Relaxed structures: Fm-3m LaH2(111) on P63/mmc Ti(10-11)

8 cells of LaH2(111) on 7 of Ti(10-11), with [1-21] along [1-10-1]; the film is strained by +1.1% and −3.0% in the plane and +0.5% along its normal. The learned potential PET-MAD placed the film on the substrate, for up to three pairs of terminations. DFT then relaxed up to 6 Å on each side of the interface, with the rest of the substrate held and the rest of the film rigid, and the same atoms of each slab alone.

The interface (64 H, 32 La and 84 Ti atoms), relaxed in r2SCAN+rVV10:
180
Lattice="-4.395 -5.2863 0 11.72 -10.5726 0 0 0 38.4" pbc="T T F"
Ti 4.386 -10.687 6.899
Ti 7.316 -10.687 6.899
Ti 10.246 -10.687 6.899
Ti -2.938 -5.401 6.899
Ti -0.008 -5.401 6.899
Ti 2.922 -5.401 6.899
Ti 5.851 -5.401 6.899
Ti 5.849 -13.123 7.285
Ti 8.779 -13.123 7.285
Ti -1.476 -7.837 7.285
Ti 1.454 -7.837 7.285
Ti 4.384 -7.837 7.285
Ti 7.314 -7.837 7.285
Ti -0.011 -2.551 7.285
Ti 7.326 -14.851 8.926
Ti 2.931 -9.565 8.926
Ti 5.861 -9.565 8.926
Ti 8.791 -9.565 8.926
Ti -1.464 -4.278 8.926
Ti 1.466 -4.278 8.926
Ti 4.396 -4.278 8.926
Ti 4.391 -11.976 9.358
Ti 7.321 -11.976 9.358
Ti 10.251 -11.976 9.358
Ti -0.004 -6.689 9.358
Ti 2.926 -6.689 9.358
Ti 5.856 -6.689 9.358
Ti 1.461 -1.403 9.358
Ti 5.859 -13.615 11.192
Ti 8.789 -13.615 11.192
Ti 1.464 -8.329 11.192
Ti 4.394 -8.329 11.192
Ti 7.324 -8.329 11.192
Ti -0.001 -3.043 11.192
Ti 2.929 -3.043 11.192
Ti 2.93 -10.769 11.561
Ti 5.86 -10.769 11.561
Ti 8.79 -10.769 11.561
Ti -1.465 -5.483 11.561
Ti 1.465 -5.483 11.561
Ti 4.395 -5.483 11.561
Ti 0 -0.197 11.561
Ti 4.395 -12.398 13.416
Ti 7.325 -12.398 13.416
Ti 0 -7.111 13.416
Ti 2.93 -7.111 13.416
Ti 5.86 -7.111 13.416
Ti -1.465 -1.825 13.416
Ti 1.465 -1.825 13.416
Ti 4.397 -9.567 13.739
Ti 2.929 -4.27 13.741
Ti 1.47 -9.585 13.786
Ti 10.262 -9.555 13.785
Ti 7.337 -9.549 13.78
Ti -2.937 -4.267 13.792
Ti 0.033 -4.268 13.805
Ti 2.965 -11.222 15.626
Ti 5.864 -11.157 15.605
Ti 4.332 -5.859 15.649
Ti -1.476 -5.81 15.605
Ti 8.766 -11.144 15.667
Ti 1.524 -5.87 15.726
Ti -0.011 -0.59 15.678
Ti 2.981 -8.366 15.903
Ti -0.021 -8.305 15.941
Ti 7.304 -13.647 16.026
Ti 5.841 -8.325 16.003
Ti 1.558 -3.053 15.974
Ti -1.459 -3.011 16.033
Ti 8.792 -8.337 16.065
Ti 1.511 -9.989 17.582
Ti 4.356 -10.101 17.783
Ti 0.181 -4.623 17.843
Ti 7.223 -10.03 17.886
Ti -1.297 -7 17.927
Ti -2.945 -4.629 17.902
Ti 10.158 -9.989 17.951
Ti 8.834 -12.502 18.146
Ti 5.894 -12.417 18.086
Ti 4.219 -7.217 18.078
Ti 3.046 -4.504 18.059
Ti 1.53 -7.237 18.158
Ti 7.112 -7.162 18.23
Ti 0.169 -1.791 18.287
H 0.071 -6.196 19.229
H 5.836 -10.751 19.254
H 2.925 -7.792 19.524
H 8.729 -13.885 19.567
H 9.528 -9.662 19.836
H 3.454 -4.407 20.014
H 6.56 -7.058 20.093
H 0.484 -1.824 20.203
La 1.391 -10.117 20.745
La 7.22 -15.456 20.889
La 4.349 -12.833 20.862
La 8.022 -11.409 20.892
La 5.118 -8.796 20.852
La -1.64 -7.551 20.898
La -0.921 -3.564 20.894
La 2.094 -6.075 20.968
H 3.635 -10.581 21.641
H 6.6 -13.222 21.696
H 7.305 -9.283 21.72
H 0.653 -7.943 21.664
H 4.357 -6.593 21.663
H -2.29 -5.372 21.736
H 10.188 -11.965 21.753
H 1.291 -3.941 21.768
H 1.411 -10.139 23.222
H 7.264 -15.442 23.349
H 4.341 -12.786 23.308
H 7.995 -11.447 23.345
H 5.067 -8.791 23.302
H -1.543 -7.509 23.338
H -0.803 -3.519 23.337
H 2.136 -6.165 23.375
La 6.575 -13.238 24.14
La 3.641 -10.582 24.101
La 0.695 -7.96 24.124
La 4.367 -6.617 24.14
La 10.212 -11.924 24.171
La 7.293 -9.271 24.151
La -2.226 -5.313 24.158
La 1.414 -3.99 24.181
H 8.795 -13.698 24.975
H 5.865 -11.055 24.975
H 9.527 -9.733 24.975
H 2.935 -8.411 24.975
H 6.597 -7.09 24.975
H 0.005 -5.768 24.975
H 3.667 -4.447 24.975
H 0.737 -1.804 24.975
H 6.564 -13.235 26.594
H 10.226 -11.913 26.594
H 3.634 -10.592 26.594
H 7.296 -9.27 26.594
H 0.704 -7.949 26.594
H 4.366 -6.627 26.594
H -2.226 -5.305 26.594
H 1.436 -3.984 26.594
La 8.795 -13.697 27.426
La 5.865 -11.053 27.426
La 9.527 -9.732 27.426
La 2.935 -8.41 27.426
La 6.597 -7.089 27.426
La 0.005 -5.767 27.426
La 3.667 -4.446 27.426
La 0.737 -1.802 27.426
H 7.35 -15.474 28.293
H 4.42 -12.831 28.293
H 8.083 -11.509 28.293
H 1.49 -10.188 28.293
H 5.153 -8.866 28.293
H -1.44 -7.545 28.293
H 2.223 -6.223 28.293
H -0.707 -3.58 28.293
H 8.796 -13.711 29.887
H 5.866 -11.068 29.887
H 9.529 -9.747 29.887
H 2.936 -8.425 29.887
H 6.599 -7.103 29.887
H 0.006 -5.782 29.887
H 3.669 -4.46 29.887
H 0.739 -1.817 29.887
La 7.363 -15.487 30.633
La 4.433 -12.844 30.633
La 8.096 -11.522 30.633
La 1.503 -10.201 30.633
La 5.166 -8.879 30.633
La -1.427 -7.558 30.633
La 2.236 -6.236 30.633
La -0.694 -3.593 30.633
H 6.652 -13.3 31.551
H 10.315 -11.979 31.551
H 3.722 -10.657 31.551
H 7.385 -9.336 31.551
H 0.792 -8.014 31.551
H 4.455 -6.693 31.551
H -2.138 -5.371 31.551
H 1.524 -4.049 31.551

The strained slab of Fm-3m LaH2(111) alone (64 H and 32 La atoms), relaxed in r2SCAN+rVV10:
96
Lattice="-4.395 -5.2863 0 11.72 -10.5726 0 0 0 25.6" pbc="T T F"
H 8.666 -13.623 7.042
H 5.737 -10.98 7.042
H 9.399 -9.658 7.042
H 2.807 -8.337 7.042
H 6.469 -7.015 7.042
H -0.124 -5.694 7.042
H 3.539 -4.372 7.042
H 0.609 -1.729 7.042
La 7.228 -15.403 7.978
La 4.298 -12.76 7.978
La 7.961 -11.438 7.978
La 1.368 -10.117 7.978
La 5.031 -8.795 7.978
La -1.562 -7.473 7.978
La 2.101 -6.152 7.978
La -0.829 -3.509 7.978
H 6.527 -13.217 8.706
H 10.19 -11.896 8.706
H 3.597 -10.574 8.706
H 7.26 -9.253 8.706
H 0.667 -7.931 8.706
H 4.33 -6.609 8.706
H -2.263 -5.288 8.706
H 1.4 -3.966 8.706
H 7.241 -15.41 10.307
H 4.311 -12.767 10.307
H 7.973 -11.446 10.307
H 1.381 -10.124 10.307
H 5.043 -8.803 10.307
H -1.549 -7.481 10.307
H 2.113 -6.159 10.307
H -0.817 -3.516 10.307
La 6.537 -13.228 11.16
La 10.199 -11.907 11.16
La 3.607 -10.585 11.16
La 7.269 -9.264 11.16
La 0.677 -7.942 11.16
La 4.339 -6.62 11.16
La -2.253 -5.299 11.16
La 1.409 -3.977 11.16
H 8.766 -13.686 11.984
H 5.836 -11.043 11.984
H 9.499 -9.721 11.984
H 2.906 -8.4 11.984
H 6.569 -7.078 11.984
H -0.024 -5.757 11.984
H 3.639 -4.435 11.984
H 0.709 -1.792 11.984
H 6.535 -13.223 13.603
H 10.198 -11.901 13.603
H 3.605 -10.58 13.603
H 7.268 -9.258 13.603
H 0.675 -7.937 13.603
H 4.338 -6.615 13.603
H -2.255 -5.294 13.603
H 1.408 -3.972 13.603
La 8.766 -13.685 14.435
La 5.836 -11.042 14.435
La 9.499 -9.72 14.435
La 2.906 -8.399 14.435
La 6.569 -7.077 14.435
La -0.024 -5.755 14.435
La 3.639 -4.434 14.435
La 0.709 -1.791 14.435
H 7.322 -15.462 15.302
H 4.392 -12.819 15.302
H 8.054 -11.498 15.302
H 1.462 -10.176 15.302
H 5.124 -8.854 15.302
H -1.468 -7.533 15.302
H 2.194 -6.211 15.302
H -0.736 -3.568 15.302
H 8.768 -13.7 16.896
H 5.838 -11.056 16.896
H 9.5 -9.735 16.896
H 2.908 -8.413 16.896
H 6.57 -7.092 16.896
H -0.022 -5.77 16.896
H 3.64 -4.449 16.896
H 0.71 -1.805 16.896
La 7.335 -15.475 17.642
La 4.405 -12.832 17.642
La 8.067 -11.51 17.642
La 1.475 -10.189 17.642
La 5.137 -8.867 17.642
La -1.455 -7.546 17.642
La 2.207 -6.224 17.642
La -0.723 -3.581 17.642
H 6.623 -13.289 18.56
H 10.286 -11.967 18.56
H 3.693 -10.646 18.56
H 7.356 -9.324 18.56
H 0.763 -8.002 18.56
H 4.426 -6.681 18.56
H -2.166 -5.359 18.56
H 1.496 -4.038 18.56
